Relaxed structures: P6222 NbGe2(10-10) on P63mc CdS(11-20)

3 cells of NbGe2(10-10) on 2 of CdS(11-20), with [0001] along [0001]; the film is strained by −0.1% and −3.3% in the plane and +0.9% along its normal. The learned potential PET-MAD placed the film on the substrate, for up to three pairs of terminations. DFT then relaxed up to 6 Å on each side of the interface, with the rest of the substrate held and the rest of the film rigid, and the same atoms of each slab alone.

The interface (36 Cd, 54 Ge, 27 Nb and 36 S atoms), relaxed in r2SCAN+rVV10:
153
Lattice="6.7608 0 0 0 14.3734 0 0 0 44.8" pbc="T T F"
S 0.743 2.268 7.12
S 4.123 4.918 7.125
S 0.743 9.455 7.12
S 4.123 12.104 7.125
Cd 3.047 2.802 7.739
Cd 6.428 4.382 7.739
Cd 3.047 9.989 7.739
Cd 6.428 11.569 7.739
Cd 6.753 1.165 9.242
Cd 3.371 6.02 9.245
Cd 6.753 8.352 9.242
Cd 3.371 13.207 9.245
S 4.187 1.238 9.342
S 0.806 5.948 9.342
S 4.187 8.425 9.342
S 0.806 13.135 9.342
S 0.809 2.373 11.363
Cd 3.357 2.417 11.435
S 4.19 4.813 11.365
Cd 6.738 4.767 11.435
S 0.809 9.56 11.363
Cd 3.357 9.604 11.435
S 4.19 11.999 11.365
Cd 6.738 11.954 11.435
Cd 0.003 1.198 13.461
S 4.223 1.198 13.461
S 0.842 5.989 13.461
Cd 3.383 5.989 13.461
Cd 0.003 8.384 13.461
S 4.223 8.384 13.461
S 0.842 13.176 13.461
Cd 3.383 13.176 13.461
S 0.842 2.396 15.535
Cd 3.383 2.396 15.535
Cd 0.003 4.791 15.535
S 4.223 4.791 15.535
S 0.842 9.582 15.535
Cd 3.383 9.582 15.535
Cd 0.003 11.978 15.535
S 4.223 11.978 15.535
Cd 0.003 1.198 17.61
S 4.223 1.198 17.61
S 0.842 5.989 17.61
Cd 3.383 5.989 17.61
Cd 0.003 8.384 17.61
S 4.223 8.384 17.61
S 0.842 13.176 17.61
Cd 3.383 13.176 17.61
Cd 6.683 4.718 19.568
S 0.807 2.357 19.673
Cd 3.333 2.38 19.651
S 4.169 4.768 19.667
S 0.951 9.614 19.668
Cd 3.498 9.672 19.695
Cd 6.747 11.966 19.676
S 4.199 12.091 19.753
S 0.819 5.958 21.542
Cd 3.374 6.245 21.571
Cd 6.711 1.088 21.686
S 4.175 1.169 21.715
S 4.571 8.492 21.692
Cd 0.371 8.441 21.842
Cd 3.169 13.211 21.814
S 0.645 13.066 21.859
Cd 3.451 2.745 23.517
S 0.87 2.49 23.574
Cd 6.582 5.012 23.614
S 3.808 5.196 23.782
S 3.671 11.82 23.925
S 1.7 8.537 24.071
Cd 4.261 9.198 24.118
Cd 6.536 12.448 24.26
Nb 1.658 1.42 25.645
Nb 2.091 6.235 25.572
Nb 1.806 10.787 25.616
Ge 6.093 0.355 25.989
Ge 6.201 9.915 26.02
Ge 4.115 2.316 26.088
Ge 6.485 5.129 26.192
Ge 4.365 7.191 26.177
Ge 4.008 12.122 26.283
Ge 1.753 13.36 26.697
Ge 1.899 3.784 26.785
Ge 1.858 8.49 26.921
Nb 6.333 2.601 27.635
Nb 4.093 9.762 27.645
Nb 4.056 0.12 27.687
Nb 4.159 4.909 27.702
Nb 6.397 7.329 27.749
Nb 6.331 12.134 27.67
Ge 1.821 1.357 28.423
Ge 1.91 6.126 28.419
Ge 1.813 10.94 28.41
Ge 6.353 0.172 29.023
Ge 4.084 2.503 29.081
Ge 6.395 4.987 29.115
Ge 4.105 7.314 29.079
Ge 6.364 9.759 29.061
Ge 4.079 12.085 29.122
Nb 1.851 3.739 29.81
Nb 1.862 8.537 29.834
Nb 1.833 13.329 29.815
Ge 4.112 0.17 30.5
Ge 6.344 2.517 30.497
Ge 4.121 4.957 30.499
Ge 6.355 7.321 30.518
Ge 4.119 9.754 30.502
Ge 6.345 12.112 30.498
Ge 1.85 1.345 31.217
Ge 1.85 6.136 31.217
Ge 1.85 10.927 31.217
Nb 6.337 0.148 31.971
Nb 4.12 2.543 31.975
Nb 6.337 4.939 31.971
Nb 4.12 7.335 31.975
Nb 6.337 9.731 31.971
Nb 4.12 12.126 31.975
Ge 1.851 3.746 32.763
Ge 1.851 8.537 32.763
Ge 1.851 13.328 32.763
Ge 4.109 0.124 33.448
Ge 6.357 2.568 33.441
Ge 4.109 4.915 33.448
Ge 6.357 7.359 33.441
Ge 4.109 9.707 33.448
Ge 6.357 12.15 33.441
Nb 1.851 1.348 34.087
Nb 1.851 6.139 34.087
Nb 1.851 10.93 34.087
Ge 6.384 0.115 34.881
Ge 4.085 2.576 34.873
Ge 6.384 4.906 34.881
Ge 4.085 7.367 34.873
Ge 6.384 9.697 34.881
Ge 4.085 12.159 34.873
Ge 1.853 3.739 35.74
Ge 1.853 8.53 35.74
Ge 1.853 13.321 35.74
Nb 4.112 0.199 36.255
Nb 6.351 2.493 36.254
Nb 4.112 4.99 36.255
Nb 6.351 7.284 36.254
Nb 4.112 9.781 36.255
Nb 6.351 12.075 36.254
Ge 1.852 1.343 37.036
Ge 1.852 6.134 37.036
Ge 1.852 10.925 37.036
Ge 3.986 2.75 37.706
Ge 6.481 4.73 37.718
Ge 3.986 7.541 37.706
Ge 6.481 9.521 37.718
Ge 3.986 12.332 37.706
Ge 6.481 14.312 37.718

The strained slab of P6222 NbGe2(10-10) alone (54 Ge and 27 Nb atoms), relaxed in r2SCAN+rVV10:
81
Lattice="6.7608 0 0 0 14.3734 0 0 0 25.6" pbc="T T F"
Nb 1.843 1.361 6.84
Nb 1.844 6.152 6.84
Nb 1.843 10.943 6.84
Ge 6.232 0.38 7.062
Ge 4.213 2.346 7.064
Ge 6.233 5.171 7.062
Ge 4.215 7.136 7.064
Ge 6.232 9.963 7.062
Ge 4.213 11.928 7.064
Ge 1.844 3.756 7.904
Ge 1.844 8.547 7.903
Ge 1.844 13.338 7.903
Nb 4.1 0.13 8.699
Nb 6.348 2.592 8.7
Nb 4.1 4.921 8.699
Nb 6.349 7.383 8.7
Nb 4.1 9.713 8.699
Nb 6.348 12.175 8.7
Ge 1.843 1.361 9.502
Ge 1.843 6.152 9.502
Ge 1.843 10.943 9.502
Ge 6.364 0.203 10.09
Ge 4.084 2.519 10.091
Ge 6.364 4.994 10.09
Ge 4.084 7.311 10.09
Ge 6.364 9.785 10.09
Ge 4.084 12.102 10.091
Nb 1.844 3.756 10.867
Nb 1.844 8.548 10.866
Nb 1.844 13.339 10.867
Ge 4.117 0.175 11.541
Ge 6.332 2.547 11.54
Ge 4.117 4.966 11.541
Ge 6.332 7.338 11.54
Ge 4.117 9.757 11.541
Ge 6.332 12.129 11.54
Ge 1.846 1.36 12.26
Ge 1.846 6.151 12.26
Ge 1.846 10.943 12.26
Nb 6.333 0.164 13.014
Nb 4.115 2.559 13.018
Nb 6.333 4.955 13.014
Nb 4.115 7.35 13.018
Nb 6.333 9.746 13.014
Nb 4.115 12.141 13.018
Ge 1.846 3.761 13.807
Ge 1.846 8.552 13.807
Ge 1.846 13.343 13.807
Ge 4.104 0.139 14.492
Ge 6.353 2.583 14.484
Ge 4.104 4.931 14.492
Ge 6.353 7.374 14.484
Ge 4.104 9.722 14.492
Ge 6.353 12.165 14.484
Nb 1.846 1.363 15.13
Nb 1.846 6.154 15.13
Nb 1.846 10.946 15.13
Ge 6.38 0.13 15.925
Ge 4.081 2.591 15.917
Ge 6.38 4.921 15.925
Ge 4.081 7.383 15.917
Ge 6.38 9.712 15.925
Ge 4.081 12.174 15.917
Ge 1.848 3.754 16.783
Ge 1.848 8.545 16.783
Ge 1.848 13.336 16.783
Nb 4.108 0.214 17.298
Nb 6.346 2.508 17.297
Nb 4.108 5.005 17.298
Nb 6.346 7.299 17.297
Nb 4.108 9.796 17.298
Nb 6.346 12.09 17.297
Ge 1.847 1.358 18.079
Ge 1.847 6.149 18.079
Ge 1.847 10.941 18.079
Ge 3.981 2.765 18.749
Ge 3.981 7.556 18.749
Ge 3.981 12.347 18.749
Ge 6.476 4.745 18.761
Ge 6.476 9.537 18.761
Ge 6.476 14.328 18.761

The interface (36 Cd, 54 Ge, 27 Nb and 36 S atoms), relaxed in r2SCAN+rVV10:
153
Lattice="6.7608 0 0 0 14.3734 0 0 0 44.8" pbc="T T F"
S 0.743 2.268 6.994
S 4.123 4.918 6.998
S 0.743 9.455 6.994
S 4.123 12.104 6.998
Cd 3.047 2.802 7.613
Cd 6.428 4.382 7.612
Cd 3.047 9.989 7.613
Cd 6.428 11.569 7.612
Cd 6.753 1.165 9.116
Cd 3.371 6.02 9.119
Cd 6.753 8.352 9.116
Cd 3.371 13.207 9.119
S 4.187 1.238 9.216
S 0.806 5.948 9.215
S 4.187 8.425 9.216
S 0.806 13.135 9.215
S 0.809 2.373 11.237
S 4.19 4.813 11.239
S 0.809 9.56 11.237
S 4.19 11.999 11.239
Cd 3.357 2.417 11.309
Cd 6.738 4.767 11.309
Cd 3.357 9.604 11.309
Cd 6.738 11.954 11.309
Cd 0.003 1.198 13.335
S 4.223 1.198 13.335
S 0.842 5.989 13.335
Cd 3.383 5.989 13.335
Cd 0.003 8.384 13.335
S 4.223 8.384 13.335
S 0.842 13.176 13.335
Cd 3.383 13.176 13.335
S 0.842 2.396 15.409
Cd 3.383 2.396 15.409
Cd 0.003 4.791 15.409
S 4.223 4.791 15.409
S 0.842 9.582 15.409
Cd 3.383 9.582 15.409
Cd 0.003 11.978 15.409
S 4.223 11.978 15.409
Cd 0.003 1.198 17.484
S 4.223 1.198 17.484
S 0.842 5.989 17.484
Cd 3.383 5.989 17.484
Cd 0.003 8.384 17.484
S 4.223 8.384 17.484
S 0.842 13.176 17.484
Cd 3.383 13.176 17.484
Cd 3.373 2.414 19.545
Cd 6.746 4.728 19.543
S 0.824 9.599 19.544
Cd 3.36 9.591 19.52
S 4.219 11.966 19.515
Cd 6.746 12.005 19.547
S 0.835 2.345 19.59
S 4.2 4.801 19.566
Cd 6.733 8.182 21.442
S 4.197 8.265 21.512
Cd 3.421 13.27 21.542
Cd 3.248 5.917 21.649
S 0.872 13.191 21.592
Cd 0.006 1.192 21.728
S 4.236 1.291 21.661
S 0.738 5.819 21.716
Cd 3.334 9.748 23.304
Cd 6.706 11.749 23.468
S 4.231 12.062 23.533
S 0.902 2.705 23.617
S 0.826 9.214 23.576
S 4.234 4.775 23.725
Cd 3.492 2.253 23.885
Cd 0.145 5.264 24.215
Ge 1.023 7.693 25.523
Ge 3.308 5.238 25.843
Ge 3.246 0.369 25.856
Ge 0.768 2.328 25.897
Ge 0.853 12.135 25.866
Ge 3.36 9.903 25.954
Ge 5.45 3.797 26.619
Ge 5.513 8.544 26.577
Ge 5.436 13.464 26.599
Nb 1.015 4.896 27.259
Nb 0.98 0.177 27.409
Nb 3.147 2.698 27.375
Nb 3.191 7.466 27.352
Nb 1.012 9.817 27.432
Nb 3.114 12.242 27.366
Ge 5.453 11.026 27.818
Ge 5.423 1.406 28.026
Ge 5.469 6.179 28.009
Ge 0.928 7.367 28.683
Ge 3.213 0.257 28.779
Ge 0.926 2.577 28.802
Ge 3.202 5.059 28.79
Ge 3.267 9.857 28.783
Ge 0.896 12.161 28.8
Nb 5.454 3.813 29.526
Nb 5.46 8.592 29.523
Nb 5.447 13.411 29.551
Ge 0.952 0.238 30.206
Ge 3.192 2.609 30.194
Ge 0.949 5.037 30.182
Ge 3.178 7.398 30.173
Ge 0.957 9.81 30.176
Ge 3.186 12.184 30.185
Ge 5.454 1.422 30.902
Ge 5.446 6.218 30.884
Ge 5.454 11.001 30.884
Nb 3.181 0.223 31.666
Nb 0.964 2.618 31.669
Nb 3.181 5.014 31.666
Nb 0.964 7.409 31.669
Nb 3.181 9.805 31.666
Nb 0.964 12.2 31.669
Ge 5.454 3.82 32.423
Ge 5.454 8.611 32.423
Ge 5.454 13.402 32.423
Ge 0.965 0.198 33.143
Ge 3.187 2.645 33.137
Ge 0.965 4.989 33.143
Ge 3.187 7.436 33.137
Ge 0.965 9.78 33.143
Ge 3.187 12.227 33.137
Nb 5.454 1.423 33.806
Nb 5.454 6.214 33.806
Nb 5.454 11.005 33.806
Ge 3.222 0.219 34.599
Ge 0.93 2.623 34.594
Ge 3.222 5.011 34.599
Ge 0.93 7.415 34.594
Ge 3.222 9.802 34.599
Ge 0.93 12.206 34.594
Ge 5.457 3.816 35.178
Ge 5.457 8.607 35.178
Ge 5.457 13.398 35.178
Nb 0.954 0.224 35.959
Nb 3.195 2.621 35.958
Nb 0.954 5.015 35.959
Nb 3.195 7.412 35.958
Nb 0.954 9.806 35.959
Nb 3.195 12.203 35.958
Ge 5.455 1.423 36.854
Ge 5.455 6.214 36.854
Ge 5.455 11.005 36.854
Ge 3.085 0.058 37.603
Ge 1.081 2.79 37.607
Ge 3.085 4.849 37.603
Ge 1.081 7.581 37.607
Ge 3.085 9.64 37.603
Ge 1.081 12.373 37.607
Nb 5.459 3.818 37.847
Nb 5.459 8.61 37.847
Nb 5.459 13.401 37.847

The strained slab of P6222 NbGe2(10-10) alone (54 Ge and 27 Nb atoms), relaxed in r2SCAN+rVV10:
81
Lattice="6.7608 0 0 0 14.3734 0 0 0 25.6" pbc="T T F"
Ge 3.292 0.365 6.833
Ge 0.807 2.445 6.835
Ge 3.291 5.157 6.833
Ge 0.807 7.236 6.834
Ge 3.292 9.948 6.833
Ge 0.807 12.028 6.835
Ge 5.429 3.801 7.484
Ge 5.43 8.592 7.484
Ge 5.43 13.383 7.484
Nb 0.942 0.145 8.266
Nb 3.156 2.666 8.266
Nb 0.942 4.936 8.266
Nb 3.156 7.457 8.266
Nb 0.942 9.727 8.266
Nb 3.156 12.248 8.266
Ge 5.429 1.405 8.913
Ge 5.429 6.196 8.913
Ge 5.429 10.987 8.913
Ge 3.201 0.243 9.651
Ge 0.897 2.567 9.651
Ge 3.201 5.034 9.651
Ge 0.897 7.358 9.651
Ge 3.201 9.826 9.651
Ge 0.897 12.149 9.651
Nb 5.43 3.801 10.458
Nb 5.43 8.592 10.458
Nb 5.43 13.383 10.458
Ge 0.93 0.223 11.096
Ge 3.168 2.587 11.094
Ge 0.93 5.014 11.096
Ge 3.168 7.379 11.094
Ge 0.93 9.806 11.096
Ge 3.168 12.17 11.094
Ge 5.431 1.406 11.807
Ge 5.431 6.197 11.807
Ge 5.431 10.989 11.807
Nb 3.159 0.208 12.575
Nb 0.941 2.603 12.579
Nb 3.159 4.999 12.575
Nb 0.941 7.394 12.579
Nb 3.159 9.79 12.575
Nb 0.941 12.185 12.579
Ge 5.432 3.804 13.332
Ge 5.432 8.595 13.332
Ge 5.432 13.387 13.332
Ge 3.165 2.63 14.046
Ge 3.165 7.421 14.046
Ge 3.165 12.212 14.046
Ge 0.942 0.182 14.052
Ge 0.942 4.973 14.052
Ge 0.942 9.764 14.052
Nb 5.432 1.407 14.715
Nb 5.432 6.199 14.715
Nb 5.432 10.99 14.715
Ge 3.199 0.204 15.508
Ge 0.907 2.608 15.503
Ge 3.199 4.995 15.508
Ge 0.907 7.399 15.503
Ge 3.199 9.786 15.508
Ge 0.907 12.19 15.503
Ge 5.435 3.8 16.087
Ge 5.435 8.591 16.087
Ge 5.435 13.383 16.087
Nb 0.931 0.209 16.868
Nb 3.173 2.605 16.867
Nb 0.931 5 16.868
Nb 3.173 7.396 16.867
Nb 0.931 9.791 16.868
Nb 3.173 12.188 16.867
Ge 5.433 1.407 17.763
Ge 5.433 6.198 17.763
Ge 5.433 10.989 17.763
Ge 3.062 0.043 18.512
Ge 1.058 2.775 18.516
Ge 3.062 4.834 18.512
Ge 1.058 7.566 18.516
Ge 3.062 9.625 18.512
Ge 1.058 12.357 18.516
Nb 5.437 3.803 18.756
Nb 5.437 8.594 18.756
Nb 5.437 13.385 18.756
